Relaxed structures from a DFT study of CH3CH2CH3 adsorbed on Si-terminated tetragonal MoSi2(112)

They can include metastable forms and reference structures, such as a clean host or a free molecule. Learned potentials proposed many of the starting structures, and made any amorphous part.

A slab (C3H8Mo24Si60), relaxed in rev-vdW-DF2 with the first 48 atoms held:
95
Lattice="12.8556 0 0 -3.222 9.6417 0 0 0 25" pbc="T T F"
Si 3.178 3.18 6
Si 9.606 3.18 6
Si -0.039 6.394 6
Si 6.389 6.394 6
Si 3.172 9.608 6
Si 9.6 9.608 6
Si 5.609 2.397 6.673
Si 12.036 2.397 6.673
Si 2.392 5.611 6.673
Si 8.82 5.611 6.673
Si -0.825 8.825 6.673
Si 5.603 8.825 6.673
Mo 1.581 1.583 7.321
Mo 8.009 1.583 7.321
Mo 4.793 4.797 7.321
Mo 11.22 4.797 7.321
Mo 1.576 8.011 7.321
Mo 8.004 8.011 7.321
Si 3.982 0.769 7.968
Si 10.41 0.769 7.968
Si 0.765 3.983 7.968
Si 7.193 3.983 7.968
Si 3.977 7.197 7.968
Si 10.404 7.197 7.968
Si 3.196 3.199 8.641
Si 9.624 3.199 8.641
Si -0.02 6.413 8.641
Si 6.407 6.413 8.641
Si 3.191 9.627 8.641
Si 9.619 9.627 8.641
Mo 5.597 2.385 9.289
Mo 12.024 2.385 9.289
Mo 2.38 5.599 9.289
Mo 8.808 5.599 9.289
Mo -0.836 8.813 9.289
Mo 5.591 8.813 9.289
Si 1.57 1.571 9.937
Si 7.997 1.571 9.937
Si 4.781 4.785 9.937
Si 11.209 4.785 9.937
Si 1.564 7.999 9.937
Si 7.992 7.999 9.937
Si 4 0.787 10.609
Si 10.428 0.787 10.609
Si 0.784 4.001 10.609
Si 7.212 4.001 10.609
Si 3.995 7.215 10.609
Si 10.423 7.215 10.609
Mo 3.189 3.189 11.263
Mo 9.617 3.189 11.262
Mo -0.028 6.403 11.262
Mo 6.4 6.404 11.259
Mo 3.183 9.617 11.261
Mo 9.611 9.617 11.262
Si 5.609 2.404 11.85
Si 8.819 5.619 11.848
Si 12.037 2.403 11.851
Si 2.393 5.617 11.851
Si -0.824 8.832 11.851
Si 5.604 8.831 11.853
Si 1.592 1.572 12.732
Si 8.019 1.57 12.729
Si 4.803 4.786 12.733
Si 11.231 4.785 12.729
Si 1.586 8 12.731
Si 8.013 7.999 12.732
Mo 4.025 0.808 13.167
Mo 10.452 0.807 13.168
Mo 0.808 4.022 13.167
Mo 7.236 4.022 13.162
Mo -2.409 7.236 13.167
Mo 4.019 7.236 13.165
Si 9.648 3.15 13.861
Si 3.222 3.155 13.861
Si 0.004 6.368 13.86
Si 6.433 6.366 13.854
Si 3.216 9.58 13.86
Si 9.644 9.581 13.86
Si -0.612 2.308 14.33
Si 5.818 2.307 14.324
Si 2.595 5.526 14.328
Si 9.033 5.516 14.32
Si -0.618 8.736 14.328
Si 5.81 8.732 14.334
H 5.278 4.768 16.445
H 7.272 6.277 16.799
H 7.643 3.768 16.884
H 4.801 6.275 17.262
C 5.399 5.358 17.371
C 6.873 5.665 17.63
C 7.717 4.402 17.783
H 8.78 4.637 17.944
H 4.968 4.768 18.195
H 6.97 6.291 18.533
H 7.373 3.8 18.639

A slab (C3H8Mo24Si60), relaxed in rev-vdW-DF2 with the first 48 atoms held:
95
Lattice="12.8556 0 0 -3.222 9.6417 0 0 0 25" pbc="T T F"
Si 3.178 3.18 6
Si 9.606 3.18 6
Si -0.039 6.394 6
Si 6.389 6.394 6
Si 3.172 9.608 6
Si 9.6 9.608 6
Si 5.609 2.397 6.673
Si 12.036 2.397 6.673
Si 2.392 5.611 6.673
Si 8.82 5.611 6.673
Si -0.825 8.825 6.673
Si 5.603 8.825 6.673
Mo 1.581 1.583 7.321
Mo 8.009 1.583 7.321
Mo 4.793 4.797 7.321
Mo 11.22 4.797 7.321
Mo 1.576 8.011 7.321
Mo 8.004 8.011 7.321
Si 3.982 0.769 7.968
Si 10.41 0.769 7.968
Si 0.765 3.983 7.968
Si 7.193 3.983 7.968
Si 3.977 7.197 7.968
Si 10.404 7.197 7.968
Si 3.196 3.199 8.641
Si 9.624 3.199 8.641
Si -0.02 6.413 8.641
Si 6.407 6.413 8.641
Si 3.191 9.627 8.641
Si 9.619 9.627 8.641
Mo 5.597 2.385 9.289
Mo 12.024 2.385 9.289
Mo 2.38 5.599 9.289
Mo 8.808 5.599 9.289
Mo -0.836 8.813 9.289
Mo 5.591 8.813 9.289
Si 1.57 1.571 9.937
Si 7.997 1.571 9.937
Si 4.781 4.785 9.937
Si 11.209 4.785 9.937
Si 1.564 7.999 9.937
Si 7.992 7.999 9.937
Si 4 0.787 10.609
Si 10.428 0.787 10.609
Si 0.784 4.001 10.609
Si 7.212 4.001 10.609
Si 3.995 7.215 10.609
Si 10.423 7.215 10.609
Mo 3.189 3.19 11.262
Mo 9.616 3.19 11.262
Mo -0.028 6.403 11.261
Mo 6.4 6.403 11.262
Mo 3.183 9.618 11.262
Mo 9.611 9.617 11.261
Si 12.037 2.404 11.85
Si 5.604 8.831 11.847
Si 5.608 2.404 11.851
Si 2.392 5.618 11.851
Si 8.82 5.617 11.851
Si -0.823 8.83 11.852
Si 1.592 1.573 12.729
Si 8.018 1.573 12.73
Si 4.803 4.787 12.732
Si 11.23 4.786 12.732
Si 1.584 8 12.733
Si 8.014 8 12.733
Mo 4.023 0.808 13.168
Mo 10.452 0.809 13.163
Mo 0.808 4.022 13.167
Mo 7.235 4.022 13.167
Mo -2.408 7.236 13.164
Mo 4.019 7.236 13.166
Si 3.221 3.155 13.859
Si 9.648 3.154 13.86
Si 0.005 6.371 13.858
Si 6.433 6.372 13.861
Si 3.213 9.583 13.86
Si 9.644 9.584 13.855
Si -0.62 2.312 14.327
Si 5.809 2.314 14.33
Si 2.596 5.525 14.329
Si 9.022 5.525 14.329
Si -0.632 8.743 14.333
Si 5.796 8.748 14.319
H 8.39 8.266 16.14
H 10.793 0.751 17.22
C 8.323 8.348 17.241
H 12.568 0.64 17.295
H 6.15 8.198 17.315
H 6.981 6.627 17.398
C 11.632 0.176 17.646
H 9.197 7.8 17.634
C 7.037 7.679 17.718
H 11.594 0.29 18.74
H 6.958 7.704 18.816

A slab (C3H8Mo24Si60), relaxed in rev-vdW-DF2 with the first 48 atoms held:
95
Lattice="12.8556 0 0 -3.222 9.6417 0 0 0 25" pbc="T T F"
Si 3.178 3.18 6
Si 9.606 3.18 6
Si -0.039 6.394 6
Si 6.389 6.394 6
Si 3.172 9.608 6
Si 9.6 9.608 6
Si 5.609 2.397 6.673
Si 12.036 2.397 6.673
Si 2.392 5.611 6.673
Si 8.82 5.611 6.673
Si -0.825 8.825 6.673
Si 5.603 8.825 6.673
Mo 1.581 1.583 7.321
Mo 8.009 1.583 7.321
Mo 4.793 4.797 7.321
Mo 11.22 4.797 7.321
Mo 1.576 8.011 7.321
Mo 8.004 8.011 7.321
Si 3.982 0.769 7.968
Si 10.41 0.769 7.968
Si 0.765 3.983 7.968
Si 7.193 3.983 7.968
Si 3.977 7.197 7.968
Si 10.404 7.197 7.968
Si 3.196 3.199 8.641
Si 9.624 3.199 8.641
Si -0.02 6.413 8.641
Si 6.407 6.413 8.641
Si 3.191 9.627 8.641
Si 9.619 9.627 8.641
Mo 5.597 2.385 9.289
Mo 12.024 2.385 9.289
Mo 2.38 5.599 9.289
Mo 8.808 5.599 9.289
Mo -0.836 8.813 9.289
Mo 5.591 8.813 9.289
Si 1.57 1.571 9.937
Si 7.997 1.571 9.937
Si 4.781 4.785 9.937
Si 11.209 4.785 9.937
Si 1.564 7.999 9.937
Si 7.992 7.999 9.937
Si 4 0.787 10.609
Si 10.428 0.787 10.609
Si 0.784 4.001 10.609
Si 7.212 4.001 10.609
Si 3.995 7.215 10.609
Si 10.423 7.215 10.609
Mo 3.189 3.189 11.263
Mo 9.617 3.189 11.262
Mo -0.028 6.404 11.262
Mo 6.4 6.404 11.26
Mo 3.183 9.618 11.261
Mo 9.611 9.617 11.262
Si 2.393 5.617 11.849
Si 8.82 5.618 11.849
Si 5.609 2.403 11.852
Si 12.037 2.403 11.851
Si -0.824 8.832 11.851
Si 5.603 8.832 11.851
Si 1.592 1.573 12.732
Si 8.018 1.572 12.732
Si 4.802 4.787 12.733
Si 11.23 4.785 12.731
Si 1.585 8.001 12.731
Si 8.014 8.001 12.73
Mo 4.024 0.809 13.168
Mo 10.452 0.807 13.168
Mo 0.807 4.022 13.167
Mo 7.236 4.022 13.164
Mo -2.409 7.236 13.167
Mo 4.018 7.237 13.162
Si 3.221 3.158 13.862
Si 9.648 3.153 13.86
Si 0.003 6.369 13.859
Si 6.433 6.369 13.854
Si 3.215 9.583 13.86
Si 9.643 9.582 13.859
Si -0.615 2.31 14.329
Si 5.808 2.316 14.332
Si 2.585 5.534 14.325
Si 9.022 5.523 14.324
Si -0.623 8.74 14.329
Si 5.802 8.738 14.33
H 5.179 5.217 16.197
H 7.31 6.27 17.081
H 5.042 7.552 17.162
H 7.319 4.501 17.271
C 5.324 5.395 17.28
H 3.537 6.65 17.436
C 6.817 5.426 17.593
C 4.609 6.681 17.684
H 4.856 4.532 17.787
H 6.995 5.551 18.673
H 4.703 6.865 18.766

A slab (C3H8Mo24Si60), relaxed in rev-vdW-DF2 with the first 48 atoms held:
95
Lattice="12.8556 0 0 -3.222 9.6417 0 0 0 25" pbc="T T F"
Si 3.178 3.18 6
Si 9.606 3.18 6
Si -0.039 6.394 6
Si 6.389 6.394 6
Si 3.172 9.608 6
Si 9.6 9.608 6
Si 5.609 2.397 6.673
Si 12.036 2.397 6.673
Si 2.392 5.611 6.673
Si 8.82 5.611 6.673
Si -0.825 8.825 6.673
Si 5.603 8.825 6.673
Mo 1.581 1.583 7.321
Mo 8.009 1.583 7.321
Mo 4.793 4.797 7.321
Mo 11.22 4.797 7.321
Mo 1.576 8.011 7.321
Mo 8.004 8.011 7.321
Si 3.982 0.769 7.968
Si 10.41 0.769 7.968
Si 0.765 3.983 7.968
Si 7.193 3.983 7.968
Si 3.977 7.197 7.968
Si 10.404 7.197 7.968
Si 3.196 3.199 8.641
Si 9.624 3.199 8.641
Si -0.02 6.413 8.641
Si 6.407 6.413 8.641
Si 3.191 9.627 8.641
Si 9.619 9.627 8.641
Mo 5.597 2.385 9.289
Mo 12.024 2.385 9.289
Mo 2.38 5.599 9.289
Mo 8.808 5.599 9.289
Mo -0.836 8.813 9.289
Mo 5.591 8.813 9.289
Si 1.57 1.571 9.937
Si 7.997 1.571 9.937
Si 4.781 4.785 9.937
Si 11.209 4.785 9.937
Si 1.564 7.999 9.937
Si 7.992 7.999 9.937
Si 4 0.787 10.609
Si 10.428 0.787 10.609
Si 0.784 4.001 10.609
Si 7.212 4.001 10.609
Si 3.995 7.215 10.609
Si 10.423 7.215 10.609
Mo 3.189 3.189 11.262
Mo 9.617 3.19 11.261
Mo -0.028 6.403 11.262
Mo 6.4 6.404 11.262
Mo 3.183 9.617 11.262
Mo 9.612 9.617 11.261
Si 8.82 5.618 11.849
Si 5.603 8.832 11.849
Si 5.609 2.403 11.851
Si 12.038 2.403 11.852
Si 2.392 5.617 11.851
Si -0.824 8.832 11.851
Si 1.59 1.572 12.734
Si 8.019 1.573 12.733
Si 4.801 4.786 12.73
Si 11.231 4.787 12.729
Si 1.586 8 12.732
Si 8.014 8 12.731
Mo 4.025 0.808 13.167
Mo 10.453 0.808 13.163
Mo 0.807 4.022 13.168
Mo 7.235 4.023 13.164
Mo -2.409 7.236 13.167
Mo 4.019 7.236 13.167
Si 3.22 3.155 13.859
Si 9.649 3.155 13.855
Si 0.004 6.368 13.859
Si 6.431 6.366 13.861
Si 3.217 9.584 13.861
Si 9.642 9.584 13.86
Si -0.625 2.314 14.332
Si 5.809 2.314 14.329
Si 2.595 5.525 14.329
Si 9.02 5.525 14.324
Si -0.621 8.738 14.329
Si 5.809 8.736 14.323
H 8.404 1.816 16.184
H 9.603 3.848 17.114
H 10.674 1.471 17.224
H 7.834 4.014 17.235
C 8.549 1.947 17.273
H 9.631 0.057 17.481
C 8.699 3.433 17.591
C 9.753 1.124 17.722
H 7.631 1.557 17.747
H 8.795 3.599 18.676
H 9.909 1.21 18.809

A slab (C3H8Mo24Si60), relaxed in rev-vdW-DF2 with the first 48 atoms held:
95
Lattice="12.8556 0 0 -3.222 9.6417 0 0 0 25" pbc="T T F"
Si 3.178 3.18 6
Si 9.606 3.18 6
Si -0.039 6.394 6
Si 6.389 6.394 6
Si 3.172 9.608 6
Si 9.6 9.608 6
Si 5.609 2.397 6.673
Si 12.036 2.397 6.673
Si 2.392 5.611 6.673
Si 8.82 5.611 6.673
Si -0.825 8.825 6.673
Si 5.603 8.825 6.673
Mo 1.581 1.583 7.321
Mo 8.009 1.583 7.321
Mo 4.793 4.797 7.321
Mo 11.22 4.797 7.321
Mo 1.576 8.011 7.321
Mo 8.004 8.011 7.321
Si 3.982 0.769 7.968
Si 10.41 0.769 7.968
Si 0.765 3.983 7.968
Si 7.193 3.983 7.968
Si 3.977 7.197 7.968
Si 10.404 7.197 7.968
Si 3.196 3.199 8.641
Si 9.624 3.199 8.641
Si -0.02 6.413 8.641
Si 6.407 6.413 8.641
Si 3.191 9.627 8.641
Si 9.619 9.627 8.641
Mo 5.597 2.385 9.289
Mo 12.024 2.385 9.289
Mo 2.38 5.599 9.289
Mo 8.808 5.599 9.289
Mo -0.836 8.813 9.289
Mo 5.591 8.813 9.289
Si 1.57 1.571 9.937
Si 7.997 1.571 9.937
Si 4.781 4.785 9.937
Si 11.209 4.785 9.937
Si 1.564 7.999 9.937
Si 7.992 7.999 9.937
Si 4 0.787 10.609
Si 10.428 0.787 10.609
Si 0.784 4.001 10.609
Si 7.212 4.001 10.609
Si 3.995 7.215 10.609
Si 10.423 7.215 10.609
Mo 3.189 3.19 11.26
Mo 9.616 3.189 11.262
Mo -0.028 6.404 11.262
Mo 6.4 6.404 11.262
Mo 3.184 9.617 11.262
Mo 9.611 9.617 11.262
Si 5.609 2.404 11.849
Si -0.825 8.832 11.848
Si 12.037 2.403 11.851
Si 2.392 5.617 11.853
Si 8.82 5.618 11.851
Si 5.603 8.831 11.851
Si 1.591 1.573 12.735
Si 8.019 1.571 12.732
Si 4.803 4.788 12.729
Si 11.229 4.786 12.73
Si 1.586 7.999 12.729
Si 8.014 8 12.732
Mo 4.025 0.808 13.162
Mo 10.452 0.808 13.167
Mo 0.808 4.023 13.165
Mo 7.236 4.022 13.167
Mo -2.409 7.236 13.167
Mo 4.018 7.235 13.168
Si 3.224 3.156 13.854
Si 9.648 3.155 13.859
Si 0.004 6.366 13.86
Si 6.432 6.368 13.859
Si 3.214 9.582 13.861
Si 9.645 9.584 13.861
Si -0.623 2.317 14.329
Si 5.81 2.31 14.326
Si 2.593 5.522 14.334
Si 9.024 5.526 14.329
Si -0.614 8.734 14.321
Si 5.808 8.738 14.33
H 2.012 1.934 16.129
H 4.145 1.113 17.194
C 2.103 1.866 17.229
H 4.037 2.888 17.264
H -1.27 9.335 17.284
H 0.383 0.524 17.402
C 3.575 1.954 17.622
H 1.556 2.738 17.629
C 1.44 0.576 17.705
H 3.698 1.918 18.716
H 1.481 0.487 18.802
